Relaxed surfaces of CuCr2S4 (Fd-3m)

Miller indices refer to the conventional cell with roughly a = 9.8 Å. A slab's termination, or an adsorbate's site, needn't be the most stable one. Unless it was free, the lattice is the bulk crystal's, which may come from another functional.

A (100) slab (12 Cr, 6 Cu and 24 S atoms, net moment 30.2 μB), relaxed in r2SCAN with the first 14 atoms held:
42
Lattice="6.955 0 0 0 6.955 0 0 0 27.8758" pbc="T T F"
S 1.739 1.84 12.058
Cr 0 3.478 12.129
Cr 3.478 3.478 12.129
S 1.739 5.115 12.058
S 5.216 1.84 12.201
S 5.216 5.115 12.201
Cu 1.739 0 13.359
S 3.579 3.478 14.517
S 6.854 3.478 14.517
Cr 5.216 1.739 14.588
Cr 5.216 5.216 14.588
S 3.579 0 14.66
S 6.854 0 14.66
Cu 1.739 3.478 15.818
S 5.216 1.587 7.121
S 5.216 5.368 7.121
S 1.739 1.528 7.278
S 1.739 5.427 7.278
Cr 3.562 0 7.491
Cr 6.87 0 7.491
Cu 5.216 3.478 8.33
Cr 1.739 1.742 9.646
Cr 1.739 5.213 9.646
S 0.099 0 9.711
S 3.378 0 9.711
S 0.106 3.478 9.708
S 3.371 3.478 9.708
Cu 5.216 0 10.98
Cr 0.041 0 17.019
Cr 3.436 0 17.019
S 1.739 1.643 17.079
S 5.216 1.634 17.052
S 1.739 5.312 17.079
S 5.216 5.321 17.052
Cu 5.216 3.478 18.404
Cu 5.216 0 18.932
Cr 1.739 1.855 19.328
Cr 1.739 5.1 19.328
S 0.273 0 19.641
S 3.204 0 19.641
S 0.141 3.478 19.642
S 3.336 3.478 19.642

A (311) slab (16 Cr, 8 Cu and 32 S atoms, net moment 40.1 μB), relaxed in r2SCAN with the first 22 atoms held:
56
Lattice="6.955 0 0 -3.4775 11.5336 0 0 0 26.1425" pbc="T T F"
Cr 1.739 2.621 10.912
Cr 0 8.388 10.912
Cr 3.478 8.388 10.912
Cu 5.216 0.524 11.282
S -1.739 9.9 11.545
S 0.101 4.164 11.718
S 3.377 4.164 11.718
S 1.739 9.839 11.675
Cr 1.739 5.767 12.394
S 1.739 1.695 13.114
S 0.101 7.37 13.071
S 3.377 7.37 13.071
S 5.216 1.634 13.244
Cu -1.739 11.009 13.507
Cr 0 3.146 13.877
Cr 3.478 3.146 13.877
Cr 1.739 8.912 13.877
Cu -1.739 6.815 14.248
S 1.739 4.657 14.511
S 5.216 4.596 14.64
S 0.101 10.455 14.683
S 3.377 10.455 14.683
S 4.076 6.392 6.916
S 5.247 0.781 7.061
S 1.767 0.702 7.305
Cu 1.576 10.322 7.923
Cr 3.574 1.998 8.142
Cr -0.027 2.053 8.083
Cr -2.078 7.833 8.238
S 5.242 3.6 8.482
Cu 2.668 5.753 8.489
S 1.846 3.593 8.634
S -0.236 9.264 8.596
S 3.463 9.495 8.743
Cr -1.747 11.013 9.384
S 0.11 1.075 10.118
S 3.375 1.031 10.152
S -1.741 6.87 10.218
S 1.768 6.857 10.258
Cu 5.217 4.585 10.486
Cr 5.186 0.522 15.386
S -0.16 2.158 16.088
S 3.615 2.19 16.127
S -1.768 7.966 16.128
S 1.771 8.009 16.156
Cu 1.92 5.764 16.481
Cr 3.46 9.586 16.736
Cu 1.728 1.292 16.809
Cr 5.246 3.841 16.778
Cr -0.046 9.45 16.901
S 1.721 10.913 17.519
S 0.092 5.059 17.628
S -1.801 10.827 17.695
S 3.755 5.354 17.822
Cr -1.388 6.645 17.863
S -0.561 8.198 19.025

A (310) slab (28 Cr, 14 Cu and 56 S atoms, net moment 70 μB), relaxed in r2SCAN:
98
Lattice="9.8359 0 0 0 15.5519 0 0 0 25.2567" pbc="T T F"
S 2.763 6.345 6.913
S 6.8 5.89 7.039
Cr 4.883 6.537 7.673
S 0.373 0.736 7.757
S 4.783 8.717 7.829
S 4.644 0.809 7.903
S 0.098 8.616 8.018
Cr 2.447 8.384 8.117
Cr 2.398 1.034 8.328
Cu 1.589 5.095 8.263
S 2.259 10.68 8.597
S 7.49 11.01 8.601
S 7.213 3.091 8.692
S 2.541 3.172 8.837
Cr 4.935 2.95 8.889
Cr 9.727 10.826 8.943
Cu 8.721 1.507 9.318
S 9.809 13.138 9.295
Cr 7.298 5.353 9.395
Cu 4.154 11.389 9.35
S 4.924 5.292 9.535
S 9.688 5.471 9.543
Cu 6.19 9.383 9.482
S 5.181 13.285 9.489
Cr 7.555 13.067 9.677
S 7.352 15.409 10.234
Cr 4.927 15.543 10.217
S 2.5 0.075 10.323
S 7.401 7.628 10.3
S 2.36 7.817 10.311
Cr 9.784 7.755 10.256
S 4.83 2.23 11.037
S 0.041 10.017 11.029
Cu 1.125 13.928 11.049
Cr 2.426 2.357 11.136
Cr 2.407 10.073 11.079
S 0.031 2.374 11.151
Cu 3.678 6.207 11.178
S 4.85 10.127 11.164
S 7.405 4.756 11.739
Cr 9.763 4.655 11.838
Cr 4.92 12.473 11.813
S 2.326 4.578 11.906
S 2.512 12.338 11.884
S 7.307 12.533 11.855
S 9.746 6.954 12.515
S 4.989 14.746 12.457
Cu 6.168 3.11 12.628
Cr 7.371 6.965 12.63
Cu 8.588 10.886 12.628
Cr 7.371 14.808 12.626
S 9.746 14.819 12.742
S 4.989 7.027 12.8
S 2.326 1.643 13.35
Cr 9.763 1.566 13.418
S 7.307 9.24 13.401
Cr 4.92 9.3 13.444
S 2.512 9.435 13.373
S 7.405 1.464 13.518
Cu 3.678 0.014 14.078
S 0.031 3.847 14.105
Cr 2.426 3.864 14.121
S 4.85 11.646 14.093
S 4.83 3.991 14.219
Cu 1.125 7.844 14.208
Cr 2.407 11.699 14.178
S 0.041 11.755 14.227
S 2.5 6.146 14.934
S 2.36 13.956 14.946
Cr 4.927 6.229 15.04
S 7.352 6.363 15.023
Cr 9.784 14.018 15
S 7.401 14.145 14.957
Cr 7.555 8.706 15.58
S 9.688 0.75 15.714
S 4.924 0.929 15.721
S 5.181 8.488 15.768
Cu 6.19 12.389 15.774
Cr 7.298 0.868 15.861
Cu 8.721 4.714 15.939
Cu 4.154 10.383 15.907
S 9.809 8.635 15.961
Cr 9.727 10.947 16.314
S 2.541 3.049 16.42
Cr 4.935 3.271 16.367
S 7.213 3.13 16.565
S 7.49 10.763 16.656
S 2.259 11.092 16.66
Cr 2.398 5.186 16.928
Cu 1.589 1.126 16.993
Cr 2.447 13.389 17.139
S 0.098 13.157 17.239
S 4.644 5.411 17.354
S 4.783 13.055 17.428
S 0.373 5.485 17.5
Cr 4.883 15.235 17.584
S 6.8 0.331 18.217
S 2.763 15.427 18.344

A (210) slab (20 Cr, 10 Cu and 40 S atoms, net moment 50 μB), relaxed in r2SCAN with the first 28 atoms held:
70
Lattice="9.8359 0 0 -4.9179 10.9968 0 0 0 24.8228" pbc="T T F"
S 4.847 2.167 10.439
Cr 2.459 2.199 10.535
Cr 0 7.698 10.535
S 2.388 7.794 10.503
S 0.071 2.231 10.631
S -2.388 7.602 10.567
Cu 3.688 6.048 11.085
S 0.071 9.865 11.539
Cr 0 4.399 11.635
S 7.448 4.495 11.603
Cr 2.459 9.897 11.635
S 2.388 4.303 11.666
S 4.847 9.929 11.73
Cu 6.147 2.749 12.184
S -0.071 6.566 12.638
Cr 0 1.1 12.734
S 2.388 1.196 12.702
Cr -2.459 6.598 12.734
S 7.448 1.004 12.766
S 4.989 6.63 12.83
Cu -1.229 10.447 13.284
S 0.071 3.267 13.738
Cr 2.459 3.299 13.834
Cr 4.918 8.797 13.834
S 2.53 8.893 13.802
S 4.847 3.331 13.93
S -2.53 8.702 13.866
Cu 1.229 7.148 14.384
S 0.375 1.098 7.039
S 2.788 6.787 6.992
S 6.866 6.305 7.065
S 4.701 1.115 7.197
Cr 2.428 1.293 7.589
Cr 4.924 6.859 7.724
Cu 1.616 5.34 8.147
S 4.847 8.978 8.229
S 7.255 3.312 8.299
Cr 4.976 3.123 8.415
S 2.577 3.349 8.386
Cr 2.513 8.685 8.435
S 0.165 8.805 8.379
Cu 8.735 1.641 8.703
S 2.54 0.075 9.446
S 4.965 5.362 9.389
Cr 7.341 5.441 9.353
S 2.423 10.875 9.377
Cr 0.029 10.953 9.383
S -0.107 5.531 9.487
Cu -3.703 9.33 10.017
S 2.536 5.401 14.932
S 4.823 10.977 14.882
S 4.974 0.117 15.016
Cr 7.35 0.135 15.008
Cr 4.931 5.499 14.97
S -2.514 5.636 15.015
Cu -1.105 3.875 15.664
S 2.566 2.133 15.978
Cr 4.957 2.376 15.963
S 5.02 7.639 16.036
Cr -2.404 7.82 15.956
S 7.245 2.215 16.075
Cu 3.053 8.655 16.138
Cu 1.626 0.131 16.236
S -0.094 7.496 16.151
Cr 0.008 9.602 16.688
Cr 2.414 4.174 16.795
S 4.688 4.373 17.181
S 0.364 4.402 17.336
S -2.131 9.7 17.419
S 2.044 10.142 17.359
